Relaxed structures: Fm-3m Rb2PtCl6(110) on Pm-3m BaSnO3(110)

1 cell of Rb2PtCl6(110) on 3 of BaSnO3(110), with [1-10] along [1-11]; the film is strained by +2.7% and +2.7% in the plane and −1.3% along its normal. The learned potential PET-MAD placed the film on the substrate, for up to three pairs of terminations. DFT then relaxed up to 6 Å on each side of the interface, with the rest of the substrate held and the rest of the film rigid, and the same atoms of each slab alone.

The interface (21 Ba, 36 Cl, 63 O, 6 Pt, 12 Rb and 21 Sn atoms), relaxed in r2SCAN+rVV10:
159
Lattice="4.1233 5.8312 0 -8.2465 5.8312 0 0 0 56" pbc="T T F"
O -6.184 4.471 7.232
O -2.061 4.47 7.232
O 2.063 4.471 7.232
Ba -4.122 5.684 8.241
Ba 0.001 5.684 8.241
Ba -4.122 11.515 8.241
O 0.001 2.621 8.384
O -4.122 8.452 8.384
O 0.001 8.452 8.384
Sn -2.06 2.974 8.482
Sn 2.063 2.974 8.482
Sn -2.06 8.805 8.482
O -6.185 7.136 9.68
O -2.061 7.136 9.68
O 2.062 7.136 9.68
O -2.065 4.23 10.053
O 2.058 4.23 10.053
O -2.065 10.061 10.053
O -0.001 0.017 11.312
Sn -6.185 5.826 11.316
O -4.124 5.848 11.312
Sn -2.062 5.826 11.316
O -0.001 5.848 11.312
Sn 2.061 5.826 11.316
Ba -0.002 2.889 11.362
Ba -4.126 8.72 11.362
Ba -0.003 8.72 11.362
O -2.062 1.458 12.785
O -6.185 4.373 12.785
O -2.062 4.373 12.785
O 2.062 4.373 12.785
O -6.185 7.289 12.785
O -2.062 7.289 12.785
Ba 0 0 14.242
O -4.123 2.916 14.242
Sn -2.062 2.916 14.242
O 0 2.916 14.242
Sn 2.062 2.916 14.242
Ba -4.123 5.831 14.242
Ba 0 5.831 14.242
O -4.123 8.747 14.242
Sn -2.062 8.747 14.242
O -2.062 1.458 15.7
O -6.185 4.373 15.7
O -2.062 4.373 15.7
O 2.062 4.373 15.7
O -6.185 7.289 15.7
O -2.062 7.289 15.7
O 0 0 17.158
Ba -4.123 2.916 17.158
Ba 0 2.916 17.158
Sn -6.185 5.831 17.158
O -4.123 5.831 17.158
Sn -2.062 5.831 17.158
O 0 5.831 17.158
Sn 2.062 5.831 17.158
Ba -4.123 8.747 17.158
O -2.062 1.458 18.616
O -6.185 4.373 18.616
O -2.062 4.373 18.616
O 2.062 4.373 18.616
O -6.185 7.289 18.616
O -2.062 7.289 18.616
Ba 0 0 20.074
O -4.123 2.916 20.074
Sn -2.062 2.916 20.074
O 0 2.916 20.074
Sn 2.062 2.916 20.074
Ba -4.123 5.831 20.074
Ba 0 5.831 20.074
O -4.123 8.747 20.074
Sn -2.062 8.747 20.074
O -2.062 1.458 21.532
O -6.185 4.373 21.532
O -2.062 4.373 21.532
O 2.062 4.373 21.532
O -6.185 7.289 21.532
O -2.062 7.289 21.532
Ba 0.005 2.888 22.98
O -8.238 5.84 23.016
Sn -6.173 5.844 23.003
Sn -2.067 5.829 22.992
O -0.009 5.849 22.999
Sn 2.058 5.82 23.003
O -4.12 5.855 22.972
Ba -4.13 8.729 22.972
Ba 0.004 8.722 22.95
O 2.045 4.222 24.246
O -2.093 4.275 24.307
O -2.007 10.116 24.299
O -6.167 7.178 24.626
O -2.084 7.168 24.59
O 2.074 7.161 24.597
Sn -2.079 2.959 25.836
O -4.102 8.591 25.818
Sn -2.042 8.801 25.809
O -0.012 2.692 25.879
Sn 2.064 3.009 25.886
O -0.002 8.399 25.925
Ba -0.048 5.67 26.035
Ba -4.09 11.545 25.988
Ba -4.104 5.763 26.075
O 2.03 4.628 26.981
O -6.047 4.382 27.14
O -2.133 4.368 27.172
Cl -6.18 7.206 28.188
Cl -3.9 9.641 28.854
Rb -4.98 3.795 29.788
Cl -3.324 6.7 29.855
Pt -5.153 8.166 30.104
Rb -0.978 0.711 30.206
Cl 1.258 3.749 30.276
Cl -6.232 6.551 31.483
Cl -2.126 3.539 31.784
Cl 0.052 6.698 31.774
Cl -4.218 9.152 31.954
Pt -3.107 2.199 33.434
Cl -5.004 3.552 33.413
Rb -3.081 6.462 33.424
Rb 0.99 3.624 33.526
Cl 2.918 6.665 33.473
Cl -2.147 3.563 35.076
Cl 0.059 6.67 35.081
Cl -6.128 6.665 35.237
Cl -4.205 9.388 35.233
Rb -1.035 0.732 36.874
Cl 1.17 3.55 36.874
Rb -5.181 3.663 36.876
Cl -3.26 6.671 36.873
Pt -5.167 8.028 36.872
Cl -6.126 6.67 38.512
Cl -4.209 9.394 38.507
Cl -2.144 3.556 38.664
Cl 0.057 6.665 38.668
Pt -3.105 2.196 40.303
Cl -5.014 3.55 40.305
Rb 1.004 3.663 40.307
Rb -3.096 6.563 40.305
Cl 2.924 6.671 40.304
Cl -2.147 3.563 41.938
Cl 0.059 6.67 41.943
Cl -6.128 6.665 42.099
Cl -4.205 9.388 42.095
Cl 1.171 3.543 43.724
Rb -5.174 3.663 43.718
Rb 3.082 6.564 43.72
Cl -3.258 6.683 43.719
Pt -5.166 8.027 43.743
Cl -6.109 6.688 45.416
Cl -4.219 9.371 45.411
Cl -2.149 3.543 45.458
Cl 0.064 6.68 45.465
Rb 0.833 3.792 47.039
Rb -2.919 6.438 47.031
Cl -1.193 0.847 47.135
Pt -3.103 2.2 47.13
Cl -5.014 3.552 47.132
Cl -2.135 3.577 48.741
Cl 0.048 6.663 48.746

The strained slab of Fm-3m Rb2PtCl6(110) alone (36 Cl, 6 Pt and 12 Rb atoms), relaxed in r2SCAN+rVV10:
54
Lattice="4.1233 5.8312 0 -8.2465 5.8312 0 0 0 33.6" pbc="T T F"
Cl -6.116 6.652 6.655
Cl -4.187 9.382 6.655
Rb -0.831 0.588 8.344
Cl 1.188 3.534 8.286
Rb -5.348 3.782 8.34
Cl -3.242 6.668 8.283
Pt -5.151 8.016 8.27
Cl -6.106 6.663 9.935
Cl -4.194 9.368 9.935
Cl -2.141 3.529 9.988
Cl 0.085 6.667 9.991
Pt -3.089 2.184 11.647
Cl -1.18 0.84 11.666
Rb 1.019 3.653 11.664
Rb -3.075 6.545 11.661
Cl -0.874 9.36 11.664
Cl -2.13 3.549 13.289
Cl 0.076 6.655 13.293
Cl -6.111 6.651 13.449
Cl -4.188 9.373 13.445
Cl 1.188 3.536 15.086
Rb 3.106 6.548 15.086
Cl -3.243 6.657 15.085
Pt -5.149 8.013 15.084
Rb -1.041 9.48 15.088
Cl -6.108 6.655 16.724
Cl -4.192 9.38 16.72
Cl -2.127 3.542 16.877
Cl 0.074 6.651 16.88
Cl -4.997 3.536 18.517
Rb 1.021 3.649 18.519
Rb -3.079 6.548 18.517
Cl 2.942 6.657 18.516
Pt 1.035 8.013 18.515
Cl -2.13 3.549 20.151
Cl 0.076 6.655 20.155
Cl -6.111 6.651 20.311
Cl -4.188 9.373 20.308
Cl 1.188 3.529 21.936
Rb -5.157 3.648 21.931
Rb 3.099 6.55 21.932
Cl -3.24 6.668 21.931
Pt -5.149 8.013 21.955
Cl -6.092 6.673 23.628
Cl -4.201 9.357 23.623
Cl -2.132 3.529 23.67
Cl 0.082 6.665 23.677
Rb -2.902 6.423 25.244
Cl -1.176 0.833 25.347
Pt -3.086 2.186 25.343
Cl -4.996 3.538 25.344
Rb 0.85 3.777 25.251
Cl -2.118 3.562 26.953
Cl 0.066 6.649 26.958
